Relaxed structures from a DFT study of interstitial H in a stack of amorphous SiO2 between Mo(110) electrodes with 1.8 more O per nm²

They can include metastable forms and reference structures, such as a clean host or a free molecule. Learned potentials proposed many of the starting structures, and made any amorphous part.

A periodic cell (HMo80O88Si42, net moment 1 μB), relaxed in r2SCAN:
211
Lattice="10.3305 0 0 -0.961 10.8722 0 0.6395 -0.0669 28.3016" pbc="T T T"
Mo 0.246 2.465 0
Mo 8.006 3.112 0.042
Mo 5.324 3.786 0.045
Mo 2.785 4.308 0.035
Mo 5.121 6.455 0.017
Mo 2.462 7.209 0.047
Mo 7.391 8.562 0.031
Mo -0.45 10.703 0.043
Mo 8.168 0.482 0.118
Mo 2.958 1.729 0.092
Mo 7.74 5.881 0.104
Mo -0.111 7.777 0.062
Mo 2.108 9.867 0.136
Mo 4.392 0.006 2.162
Mo 9.378 1.396 2.21
Mo 6.737 2.11 2.223
Mo 4.149 2.742 2.232
Mo 1.457 3.438 2.212
Mo 9.151 4.117 2.226
Mo 6.521 4.803 2.21
Mo 3.88 5.478 2.177
Mo 1.223 6.145 2.236
Mo 8.919 6.823 2.193
Mo 6.241 7.531 2.172
Mo 3.639 8.18 2.217
Mo 0.992 8.885 2.219
Mo 8.691 9.536 2.17
Mo 6.025 10.262 2.178
Mo 1.684 0.738 2.259
Mo 8.198 0.388 4.43
Mo 5.563 1.057 4.439
Mo 2.909 1.723 4.443
Mo 7.969 3.096 4.44
Mo 2.675 4.447 4.44
Mo 7.712 5.819 4.434
Mo 5.062 6.494 4.431
Mo 2.438 7.17 4.436
Mo -0.214 7.858 4.439
Mo 7.471 8.541 4.416
Mo 4.835 9.209 4.423
Mo 2.192 9.892 4.447
Mo -0.463 10.592 4.45
Mo 0.255 2.441 4.472
Mo 5.312 3.778 4.458
Mo 0.027 5.15 4.468
Mo 4.374 0.035 6.62
Mo 6.281 7.527 6.616
Mo 1.009 8.881 6.637
Mo 1.683 0.742 6.699
Mo 9.386 1.41 6.725
Mo 6.74 2.078 6.701
Mo 4.09 2.758 6.699
Mo 1.458 3.437 6.683
Mo 9.137 4.133 6.705
Mo 6.505 4.772 6.653
Mo 3.843 5.487 6.674
Mo 1.222 6.146 6.712
Mo 8.896 6.863 6.668
Mo 3.636 8.172 6.674
Mo 8.684 9.57 6.694
Mo 6.045 10.214 6.658
Mo 5.141 6.47 8.749
Mo 5.589 1.008 8.768
Mo 2.969 1.639 8.782
Mo -0.027 5.099 8.818
Mo 7.7 5.926 8.783
Mo -0.246 7.895 8.847
Mo 4.841 9.272 8.764
Mo 2.189 9.908 8.761
Mo 8.244 0.465 8.854
Mo 0.178 2.553 8.934
Mo 7.846 3.092 8.909
Mo 5.232 3.924 8.948
Mo 2.487 7.274 8.939
Mo -0.406 10.409 8.901
Mo 2.601 4.357 8.957
Mo 7.362 8.581 8.951
O 1.854 2.721 10.039
O 9.341 6.294 10.314
O 9.817 0.696 10.385
O 4.11 6.951 10.532
O 6.448 3.208 10.592
Si 1.191 8.746 10.819
Si 4.259 5.341 10.92
O 7.076 8.467 10.879
O 2.681 5.002 11.349
Si 9.787 6.537 11.894
O 0.665 7.622 11.905
O 1.743 9.879 11.87
Si 9.778 0.611 12.029
Si 6.517 3.939 12.051
O 5.274 4.979 12.186
O 8.096 4.449 12.285
O 0.223 5.176 12.423
Si 7.605 8.593 12.386
O 8.368 10.024 12.527
O 0.899 0.854 12.63
O 8.883 1.835 12.577
Si 1.77 4.722 12.659
O 8.568 7.289 12.689
O 4.036 9.921 13.03
O 1.95 3.175 13.072
O 6.703 2.927 13.349
Si 8.349 3.158 13.329
Si 2.445 10.129 13.29
O 6.391 8.675 13.462
Si 1.757 1.692 13.685
O 3.091 0.778 13.833
O 2.377 5.595 13.86
Si 5.119 9.403 14.123
O 1.976 9.058 14.438
O 9.226 3.48 14.649
O 5.48 10.749 14.956
O 0.993 1.919 15.112
O 4.38 8.333 15.091
O 5.344 2.37 15.502
Si 2.381 5.341 15.454
Si 2.847 8.34 15.618
Si 0.103 3.145 15.728
O 3.757 4.557 15.808
O 1.073 4.454 15.9
Si 6.244 1.092 15.974
O 2.347 6.852 16.045
O 7.737 1.575 16.344
H 7.289 8.682 16.28
Si 4.908 3.625 16.433
O 6.277 4.439 16.842
O 2.759 9.266 16.94
O 9.814 2.695 17.18
O 5.234 6.779 17.338
O 5.556 0.631 17.37
Si 8.689 1.585 17.642
O 0.328 9.825 17.708
O 4.293 2.989 17.794
Si 6.402 5.704 17.846
O 9.342 0.13 17.876
O 7.954 6.165 18.058
Si 1.883 9.997 18.063
O 3.141 0.702 18.258
Si 4.54 1.487 18.317
Si 9.377 10.026 18.665
Si 4.464 6.651 18.799
O 2.904 6.187 18.897
O 8.725 8.559 18.866
O 7.821 1.831 19.015
O 0.191 6.582 19.086
Si 8.926 6.973 19.118
O 5.587 5.526 19.292
O 4.683 8.068 19.503
O 2.196 9.327 19.479
O 5.249 1.56 19.767
Si 1.593 6.258 19.891
Si 6.784 1.139 20.085
O 5.86 10.383 20.1
O 9.819 10.695 20.086
O 8.363 6.656 20.595
O 1.399 4.861 20.687
Si 5.191 9.029 20.683
O 1.965 7.344 21.04
Si 2.312 8.927 21.024
O 6.355 8.27 21.5
O 3.82 9.282 21.549
O 7.127 1.65 21.569
Si -0.203 10.502 21.673
Si 7.366 7.032 21.793
O 1.172 9.674 21.879
Si 1.264 4.323 22.202
O 6.509 5.748 22.205
O 8.8 9.762 22.243
O 10.27 3.38 22.329
O 0.992 0.992 22.507
O 2.52 3.346 22.614
Si 7.412 1.548 23.139
O 8.223 7.428 23.109
Si 10.35 2.043 23.262
O 4.89 4.171 23.253
O 1.227 5.553 23.266
O 8.966 1.219 23.409
Si 5.763 5.473 23.596
Si 8.373 8.959 23.579
O 7.243 3.002 23.785
Si 3.558 3.507 23.842
O 6.461 0.486 23.905
O 4.829 6.693 24.057
O 7.033 9.363 24.394
O 9.659 9.107 24.559
O 3.98 2.226 24.741
O 0.473 2.546 24.741
O 4.335 9.105 24.714
O 6.805 5.242 24.839
Si 1.756 5.633 24.818
O 2.943 4.542 24.917
Si 5.641 10.07 24.885
O 2.434 7.122 25.043
Si 4.021 7.568 25.143
Si 7.234 3.732 25.206
O 0.465 5.073 25.696
O 8.649 3.567 25.988
O 6.064 3.071 26.138
Si 10.369 3.453 26.061
Si 9.773 9.023 26.137
Si 4.496 2.369 26.313
O 5.703 10.449 26.467
O 4.592 7.409 26.693
O 9.285 7.597 26.794
O 0.915 9.305 26.778
O 8.817 10.106 26.934
O 2.461 5.569 27.219
Mo 5.49 9.101 28.139
Mo 6.153 0.87 28.226
Mo 0.763 5.093 28.275

A periodic cell (HMo80O88Si42, net moment 0.1 μB), relaxed in r2SCAN:
211
Lattice="10.3305 0 0 -0.961 10.8722 0 0.6395 -0.0669 28.3016" pbc="T T T"
Mo 5.149 6.472 0.046
Mo 8.196 0.499 0.134
Mo 2.988 1.748 0.113
Mo 8.026 3.137 0.057
Mo 5.344 3.812 0.069
Mo 2.8 4.33 0.07
Mo 7.778 5.917 0.113
Mo 2.497 7.223 0.066
Mo -0.047 7.808 0.116
Mo 7.401 8.592 0.078
Mo -0.427 10.724 0.057
Mo 2.143 9.892 0.165
Mo 4.425 0.032 2.185
Mo 9.411 1.423 2.228
Mo 6.77 2.134 2.244
Mo 1.489 3.458 2.231
Mo 9.183 4.137 2.241
Mo 6.553 4.822 2.238
Mo 3.914 5.502 2.207
Mo 8.946 6.841 2.221
Mo 6.269 7.556 2.198
Mo 3.668 8.207 2.247
Mo 8.721 9.562 2.203
Mo 6.053 10.296 2.204
Mo 1.711 0.763 2.28
Mo 4.183 2.763 2.251
Mo 1.257 6.162 2.266
Mo 1.025 8.906 2.253
Mo 8.233 0.419 4.461
Mo 5.602 1.087 4.47
Mo 2.944 1.751 4.47
Mo 0.29 2.462 4.5
Mo 8.008 3.12 4.463
Mo 5.352 3.801 4.486
Mo 2.715 4.469 4.466
Mo 0.065 5.173 4.489
Mo 7.748 5.847 4.456
Mo 5.101 6.521 4.46
Mo 2.478 7.197 4.466
Mo -0.173 7.885 4.47
Mo 7.503 8.573 4.451
Mo 4.873 9.239 4.454
Mo 2.23 9.925 4.48
Mo -0.427 10.621 4.482
Mo 4.416 0.056 6.648
Mo 1.731 0.766 6.737
Mo 4.148 2.776 6.735
Mo 1.498 3.465 6.706
Mo 9.173 4.162 6.722
Mo 6.55 4.804 6.678
Mo 3.886 5.523 6.703
Mo 1.264 6.175 6.734
Mo 8.939 6.886 6.696
Mo 6.319 7.559 6.652
Mo 3.678 8.206 6.704
Mo 1.054 8.91 6.668
Mo 8.729 9.604 6.721
Mo 6.073 10.264 6.701
Mo 9.431 1.436 6.771
Mo 6.789 2.1 6.758
Mo 3.031 1.663 8.808
Mo 0.016 5.124 8.831
Mo 7.734 5.918 8.832
Mo 5.177 6.48 8.791
Mo 4.885 9.354 8.799
Mo 2.261 9.955 8.815
Mo 8.323 0.448 8.935
Mo 5.685 1.089 8.921
Mo 0.227 2.6 8.939
Mo 7.908 3.14 8.944
Mo 5.257 3.937 8.924
Mo -0.168 7.922 8.881
Mo 7.411 8.611 8.921
Mo 2.64 4.398 8.98
Mo 2.539 7.298 8.97
Mo -0.348 10.408 8.959
O 1.889 2.729 10.027
O 9.398 6.339 10.297
O 9.809 0.442 10.514
O 6.257 2.895 10.521
O 4.163 6.925 10.58
O 7.186 8.3 10.805
Si 1.296 8.761 10.901
Si 4.257 5.31 10.961
O 2.69 4.979 11.384
Si 9.816 6.545 11.9
O 2.003 9.844 11.888
Si 6.404 3.627 12.032
O 0.593 7.732 11.971
O 5.309 4.821 12.111
Si 9.743 0.344 12.17
O 8.008 4.089 12.16
O 0.222 5.189 12.368
Si 7.519 8.347 12.381
O 8.821 1.554 12.649
Si 1.736 4.649 12.676
O 8.519 7.088 12.7
O 8.232 9.78 12.655
O 0.849 0.58 12.821
O 1.66 3.064 12.86
O 6.159 8.203 13.228
O 6.596 2.615 13.306
Si 8.228 2.887 13.319
O 4.163 10.027 13.269
Si 2.56 10.276 13.36
O 3.151 0.944 13.691
Si 1.71 1.671 13.674
O 2.326 5.447 13.917
Si 5.104 9.021 14.139
O 1.926 9.359 14.546
O 9.078 3.312 14.616
O 4.399 3.437 14.618
O 4.103 8.019 14.928
O 0.989 1.967 15.107
O 5.987 9.919 15.139
Si 2.086 5.48 15.527
Si 2.653 8.352 15.6
Si 10.319 3.127 15.689
O 0.793 4.524 15.843
O 1.744 7.041 15.837
Si 4.585 4.001 16.041
O 3.399 5.128 16.362
O 7.856 1.126 16.454
O 6.071 4.698 16.488
Si 5.821 10.779 16.484
O 5.344 0.616 16.601
O 2.889 9.081 17.037
O 9.735 2.703 17.155
O 4.335 2.984 17.317
O 5.274 7.076 17.347
Si 6.293 5.788 17.643
H 6.077 9.922 17.647
Si 4.564 1.484 17.73
Si 8.833 1.461 17.693
O 9.733 0.151 17.908
O 3.154 0.691 17.882
O 0.522 9.503 17.943
O 7.863 6.173 17.975
Si 2.049 9.973 18.092
Si 4.425 6.725 18.721
O 2.829 6.389 18.803
Si 9.528 9.912 18.757
O 8.673 8.544 18.89
O 5.438 5.457 19.049
O 0.1 6.527 19.007
Si 8.839 6.935 19.049
O 7.992 1.666 19.091
O 5.372 1.446 19.157
O 2.533 9.721 19.61
O 4.707 7.98 19.675
Si 1.534 6.377 19.791
Si 6.719 1.112 19.963
O 5.806 10.377 20.226
O -0.4 10.591 20.176
O 8.306 6.594 20.543
O 1.494 5.004 20.663
Si 5.21 8.992 20.798
O 1.778 7.559 20.874
Si 2.386 9.049 21.064
O 6.732 1.76 21.469
O 6.44 8.305 21.588
O 3.874 9.167 21.732
Si 7.393 7.01 21.783
Si -0.108 10.519 21.76
O 1.315 9.798 22.011
Si 1.313 4.421 22.145
O 10.307 3.495 22.221
O 6.493 5.754 22.206
O 8.92 9.752 22.348
O 1.007 1.069 22.512
O 2.532 3.409 22.592
O 8.884 1.319 22.958
Si 7.296 1.584 22.967
Si 10.274 2.128 23.102
O 8.285 7.368 23.096
O 4.903 4.168 23.284
O 1.266 5.621 23.253
Si 5.769 5.478 23.601
Si 8.428 8.888 23.603
O 6.513 0.449 23.831
O 7.225 2.954 23.809
Si 3.55 3.524 23.835
O 4.837 6.687 24.093
O 7.094 9.336 24.42
O 10.588 2.569 24.646
O 9.695 8.969 24.621
O 3.955 2.231 24.739
O 4.383 9.112 24.745
O 6.816 5.23 24.84
Si 1.764 5.657 24.809
O 2.928 4.54 24.928
Si 5.699 10.075 24.86
O 2.457 7.133 25.087
Si 7.215 3.713 25.206
Si 4.044 7.583 25.165
O 0.469 5.084 25.684
Si 10.332 3.465 26.01
O 8.612 3.604 26.042
O 6.042 3.073 26.162
Si 9.782 8.973 26.191
Si 4.475 2.364 26.304
O 5.749 10.484 26.449
O 4.617 7.431 26.728
O 0.924 9.277 26.826
O 9.288 7.566 26.9
O 8.838 10.087 26.96
O 2.481 5.585 27.245
Mo 5.505 9.144 28.141
Mo 6.201 0.892 28.217
Mo 0.902 2.418 28.286
Mo 0.79 5.1 28.29

A periodic cell (HMo80O88Si42), relaxed in r2SCAN:
211
Lattice="10.3305 0 0 -0.961 10.8722 0 0.6395 -0.0669 28.3016" pbc="T T T"
Mo 0.242 2.498 0.017
Mo 5.29 3.778 0.043
Mo 2.771 4.286 0.015
Mo 0.087 5.202 0.003
Mo 5.07 6.422 0.019
Mo 2.419 7.186 0.049
Mo -0.292 7.753 0.006
Mo 8.188 0.418 0.052
Mo 2.953 1.71 0.095
Mo 8.002 3.083 0.053
Mo 7.327 8.515 0.116
Mo 2.08 9.816 0.085
Mo -0.447 10.729 0.064
Mo 7.696 5.794 0.161
Mo 9.361 1.373 2.213
Mo 6.729 2.071 2.201
Mo 4.133 2.725 2.231
Mo 1.443 3.425 2.219
Mo 9.136 4.091 2.246
Mo 6.498 4.78 2.213
Mo 3.854 5.461 2.18
Mo 1.195 6.14 2.231
Mo 8.904 6.808 2.218
Mo 6.209 7.509 2.188
Mo 3.616 8.162 2.212
Mo 0.966 8.875 2.187
Mo 8.669 9.526 2.18
Mo 6.004 10.249 2.192
Mo 3.417 10.856 2.158
Mo 1.68 0.728 2.264
Mo 8.179 0.365 4.432
Mo 5.542 1.031 4.437
Mo 2.886 1.701 4.445
Mo 7.945 3.071 4.446
Mo 2.649 4.429 4.443
Mo 7.689 5.796 4.447
Mo 5.04 6.466 4.437
Mo 2.413 7.154 4.434
Mo -0.234 7.836 4.441
Mo 7.452 8.521 4.424
Mo 4.818 9.183 4.418
Mo 2.169 9.872 4.442
Mo -0.482 10.566 4.443
Mo 0.234 2.419 4.473
Mo 5.293 3.746 4.459
Mo 0.01 5.126 4.479
Mo 4.36 0.014 6.615
Mo 6.262 7.506 6.623
Mo 0.988 8.861 6.637
Mo 1.667 0.721 6.697
Mo 9.375 1.383 6.73
Mo 6.724 2.053 6.701
Mo 4.074 2.737 6.696
Mo 1.441 3.414 6.689
Mo 9.117 4.109 6.706
Mo 6.485 4.752 6.664
Mo 3.827 5.464 6.675
Mo 1.201 6.125 6.717
Mo 8.877 6.841 6.672
Mo 3.617 8.147 6.674
Mo 8.664 9.548 6.703
Mo 6.028 10.191 6.659
Mo 5.561 0.988 8.756
Mo 2.948 1.614 8.787
Mo -0.048 5.072 8.822
Mo 7.673 5.906 8.785
Mo 5.125 6.452 8.762
Mo 4.824 9.24 8.76
Mo 2.167 9.883 8.752
Mo 8.226 0.44 8.865
Mo 0.161 2.536 8.935
Mo 7.829 3.056 8.903
Mo 2.579 4.332 8.947
Mo 2.477 7.249 8.941
Mo -0.27 7.87 8.85
Mo -0.42 10.374 8.931
Mo 5.218 3.888 8.958
Mo 7.336 8.557 8.956
O 1.834 2.695 10.049
O 9.333 6.269 10.337
O 9.79 0.639 10.437
O 6.456 3.182 10.618
O 4.088 6.903 10.559
Si 1.185 8.731 10.794
Si 4.257 5.292 10.92
O 7.034 8.46 10.931
O 2.689 4.946 11.393
Si 9.802 6.528 11.896
O 0.679 7.61 11.92
O 1.747 9.844 11.903
Si 9.76 0.574 12.064
Si 6.512 3.917 12.062
O 5.266 4.95 12.216
O 8.087 4.44 12.327
Si 7.611 8.558 12.404
O 0.218 5.161 12.459
O 8.908 1.82 12.638
O 8.307 10.015 12.625
O 0.887 0.79 12.686
Si 1.758 4.69 12.671
O 8.587 7.275 12.724
O 1.925 3.147 13.14
O 4.014 9.815 13.142
Si 8.345 3.147 13.349
Si 2.413 10.101 13.308
O 6.703 2.898 13.372
O 6.406 8.588 13.562
Si 1.731 1.655 13.723
O 3.075 0.732 13.896
O 2.355 5.573 13.892
Si 5.175 9.398 14.149
O 1.972 9.004 14.466
O 9.208 3.471 14.691
O 5.489 10.702 15.026
O 0.972 1.882 15.16
O 4.398 8.276 15.25
O 5.354 2.365 15.517
Si 2.351 5.289 15.466
Si 2.715 8.313 15.692
Si 0.079 3.117 15.753
O 3.751 4.56 15.839
O 1.062 4.419 15.947
Si 6.252 1.093 16.003
H 4.917 7.743 15.977
O 2.332 6.809 16.089
O 7.738 1.568 16.371
Si 4.933 3.642 16.422
O 6.28 4.537 16.742
O 2.729 9.248 16.987
O 9.798 2.701 17.221
O 5.26 6.918 17.23
O 5.547 0.615 17.381
Si 8.677 1.596 17.684
O 0.328 9.826 17.749
O 4.402 3.033 17.825
Si 6.433 5.783 17.754
O 9.333 0.144 17.922
O 7.965 6.25 17.997
Si 1.871 10.068 18.092
O 3.114 0.785 18.15
Si 4.545 1.506 18.317
Si 4.464 6.757 18.737
Si 9.379 10.056 18.715
O 2.919 6.282 18.833
O 8.721 8.592 18.912
O 7.779 1.858 19.031
O 0.202 6.614 19.037
Si 8.938 7.003 19.117
O 5.577 5.616 19.156
O 4.734 8.159 19.433
O 2.288 9.503 19.518
O 5.208 1.513 19.781
Si 1.605 6.304 19.852
Si 6.761 1.164 20.125
O 5.904 10.413 20.149
O -0.459 10.74 20.1
O 1.458 4.905 20.64
O 8.377 6.62 20.571
Si 5.238 9.044 20.694
O 1.962 7.419 20.963
Si 2.347 8.989 21.04
O 6.395 8.238 21.456
O 7.058 1.727 21.587
O 3.87 9.254 21.565
Si -0.17 10.545 21.701
Si 7.423 7.027 21.809
O 1.213 9.721 21.901
Si 1.314 4.362 22.169
O 6.573 5.747 22.233
O 8.828 9.784 22.214
O 10.317 3.423 22.281
O 1.03 1.038 22.514
O 2.561 3.381 22.575
Si 7.419 1.585 23.147
O 8.303 7.464 23.089
Si 10.367 2.097 23.241
O 4.917 4.183 23.239
O 1.283 5.609 23.203
O 8.986 1.261 23.308
Si 5.785 5.48 23.611
Si 8.45 8.996 23.584
O 7.27 3.028 23.812
Si 3.577 3.53 23.833
O 6.508 0.488 23.901
O 4.844 6.709 24.023
O 7.099 9.383 24.387
O 9.766 9.208 24.502
O 3.979 2.247 24.73
O 0.457 2.588 24.721
O 4.396 9.109 24.702
Si 1.763 5.67 24.785
O 2.948 4.574 24.887
O 6.799 5.253 24.872
Si 5.697 10.078 24.896
O 2.456 7.15 25.015
Si 4.048 7.577 25.135
Si 7.235 3.742 25.244
O 0.447 5.108 25.603
O 8.656 3.587 26.006
O 6.066 3.046 26.14
Si 10.377 3.505 26.056
Si 9.848 9.293 26.1
Si 4.478 2.373 26.319
O 5.747 10.462 26.469
O 4.601 7.391 26.676
O 9.215 7.928 26.741
O 9.1 10.606 26.703
O 1.004 9.368 26.808
O 2.411 5.564 27.214
Mo 6.153 0.847 28.244
Mo 5.467 9.078 28.151

A periodic cell (HMo80O88Si42), relaxed in r2SCAN:
211
Lattice="10.3305 0 0 -0.961 10.8722 0 0.6395 -0.0669 28.3016" pbc="T T T"
Mo 0.247 2.487 0.021
Mo 5.293 3.77 0.037
Mo 2.776 4.283 0.009
Mo 5.078 6.413 0.012
Mo 2.417 7.181 0.043
Mo 8.199 0.412 0.054
Mo 2.957 1.704 0.101
Mo 8.004 3.078 0.051
Mo 7.337 8.511 0.102
Mo 2.085 9.809 0.076
Mo -0.438 10.723 0.065
Mo 7.698 5.787 0.153
Mo 9.371 1.369 2.211
Mo 6.74 2.069 2.198
Mo 4.144 2.724 2.228
Mo 1.452 3.425 2.216
Mo 9.147 4.089 2.239
Mo 6.508 4.778 2.209
Mo 3.863 5.458 2.173
Mo 1.205 6.137 2.22
Mo 8.916 6.806 2.207
Mo 6.22 7.505 2.183
Mo 3.627 8.159 2.203
Mo 0.977 8.873 2.178
Mo 8.679 9.523 2.175
Mo 6.015 10.243 2.187
Mo 3.427 10.854 2.155
Mo 1.69 0.724 2.264
Mo 8.192 0.365 4.426
Mo 5.555 1.032 4.432
Mo 2.899 1.702 4.441
Mo 7.957 3.071 4.442
Mo 2.662 4.43 4.437
Mo 7.703 5.793 4.44
Mo 5.053 6.466 4.431
Mo 2.425 7.153 4.425
Mo -0.22 7.834 4.432
Mo 7.465 8.52 4.416
Mo 4.83 9.183 4.41
Mo 2.183 9.87 4.436
Mo -0.469 10.565 4.436
Mo 0.248 2.42 4.468
Mo 5.305 3.747 4.453
Mo 0.023 5.126 4.471
Mo 4.376 0.018 6.607
Mo 6.276 7.507 6.611
Mo 1.002 8.862 6.628
Mo 6.042 10.194 6.65
Mo 1.685 0.724 6.69
Mo 9.39 1.387 6.724
Mo 6.739 2.057 6.695
Mo 4.09 2.74 6.691
Mo 1.457 3.418 6.682
Mo 9.134 4.112 6.703
Mo 6.502 4.753 6.657
Mo 3.841 5.466 6.668
Mo 1.217 6.129 6.709
Mo 8.893 6.842 6.661
Mo 3.631 8.15 6.67
Mo 8.679 9.55 6.688
Mo 5.574 0.989 8.746
Mo 2.183 9.88 8.747
Mo 2.963 1.618 8.782
Mo -0.03 5.077 8.815
Mo 7.692 5.913 8.778
Mo 5.146 6.453 8.751
Mo -0.248 7.875 8.834
Mo 4.84 9.246 8.755
Mo 8.245 0.451 8.85
Mo 0.179 2.538 8.936
Mo 7.839 3.062 8.903
Mo 2.593 4.339 8.939
Mo 2.495 7.254 8.934
Mo 7.364 8.564 8.925
Mo -0.401 10.384 8.917
Mo 5.232 3.895 8.958
O 1.858 2.712 10.046
O 9.35 6.274 10.325
O 9.835 0.687 10.412
O 4.115 6.926 10.539
O 6.465 3.192 10.626
Si 1.177 8.794 10.791
Si 4.265 5.314 10.918
O 7.094 8.512 10.882
O 2.699 5.009 11.414
Si 9.817 6.556 11.881
O 0.711 7.616 11.876
O 1.644 9.905 11.936
Si 9.799 0.627 12.042
Si 6.521 3.94 12.062
O 5.275 4.968 12.214
O 8.099 4.465 12.309
Si 7.645 8.616 12.367
O 0.225 5.196 12.475
O 8.887 1.84 12.601
O 8.402 10.046 12.582
O 0.899 0.927 12.685
Si 1.778 4.771 12.701
O 8.605 7.318 12.693
O 3.994 9.909 13.017
O 1.984 3.239 13.189
Si 8.372 3.178 13.326
Si 2.405 10.152 13.299
O 6.729 2.938 13.393
O 6.408 8.688 13.45
Si 1.774 1.738 13.733
O 3.1 0.799 13.889
O 2.342 5.676 13.921
Si 5.128 9.417 14.052
O 1.977 9.1 14.499
O 9.236 3.48 14.674
O 5.5 10.812 14.851
O 4.419 8.424 15.137
O 1.033 1.955 15.186
O 5.297 2.429 15.475
Si 2.344 5.406 15.499
Si 2.878 8.381 15.627
Si 6.252 1.178 15.801
Si 0.109 3.178 15.75
O 3.724 4.62 15.866
O 1.05 4.509 15.969
O 2.369 6.923 16.119
O 7.64 1.614 16.434
Si 4.889 3.686 16.422
O 6.265 4.452 16.85
O 2.858 9.389 16.962
H 3.974 10.506 17.015
O 5.387 0.534 17.175
O 9.789 2.702 17.192
O 5.25 6.797 17.394
Si 8.699 1.579 17.658
O 0.323 9.756 17.681
O 9.353 0.111 17.798
O 4.296 2.969 17.764
Si 6.404 5.699 17.882
O 7.957 6.126 18.107
Si 1.839 9.969 18.104
O 3.095 0.688 18.281
Si 4.464 1.496 18.317
Si 9.351 9.995 18.63
Si 4.464 6.625 18.847
O 8.686 8.54 18.815
O 2.899 6.182 18.913
O 7.861 1.769 19.052
O 0.193 6.603 19.109
Si 8.921 6.969 19.15
O 5.567 5.469 19.305
O 2.216 9.291 19.48
O 4.695 8.027 19.576
O 5.297 1.477 19.664
Si 1.589 6.25 19.919
O 9.814 10.674 20.031
Si 6.818 1.085 20.114
O 5.876 10.334 20.115
O 8.371 6.706 20.633
O 1.397 4.849 20.689
Si 5.203 8.995 20.756
O 1.977 7.338 21.059
Si 2.311 8.917 21.052
O 7.053 1.648 21.58
O 6.351 8.252 21.588
O 3.813 9.299 21.567
Si -0.229 10.507 21.643
O 1.155 9.689 21.842
Si 7.409 7.042 21.879
Si 1.27 4.323 22.221
O 8.78 9.752 22.19
O 10.265 3.396 22.328
O 6.588 5.731 22.26
O 0.97 1.01 22.44
O 2.52 3.333 22.606
Si 7.397 1.543 23.154
O 4.887 4.164 23.209
O 8.292 7.46 23.163
O 8.96 1.216 23.345
Si 10.344 2.047 23.251
O 1.259 5.565 23.256
Si 5.769 5.443 23.616
Si 8.438 9.008 23.603
O 7.235 2.996 23.789
Si 3.566 3.501 23.837
O 6.467 0.458 23.895
O 4.834 6.676 24.029
O 7.096 9.397 24.415
O 9.768 9.265 24.488
O 3.988 2.221 24.727
O 0.473 2.517 24.728
O 4.386 9.077 24.697
Si 1.765 5.632 24.833
O 2.959 4.543 24.903
O 6.769 5.199 24.885
Si 5.674 10.059 24.904
O 2.45 7.122 25.026
Si 4.043 7.548 25.141
Si 7.229 3.692 25.237
O 0.449 5.049 25.642
O 8.659 3.524 25.973
O 6.078 2.981 26.144
Si 10.378 3.436 26.064
Si 9.863 9.316 26.09
Si 4.472 2.352 26.322
O 5.71 10.456 26.47
O 4.605 7.372 26.677
O 9.23 7.945 26.714
O 9.111 10.621 26.703
O 1.02 9.384 26.794
O 2.414 5.557 27.198
Mo 6.163 0.844 28.245
Mo 5.478 9.072 28.155
Mo 0.724 5.125 28.286
Mo 0.344 7.68 28.294
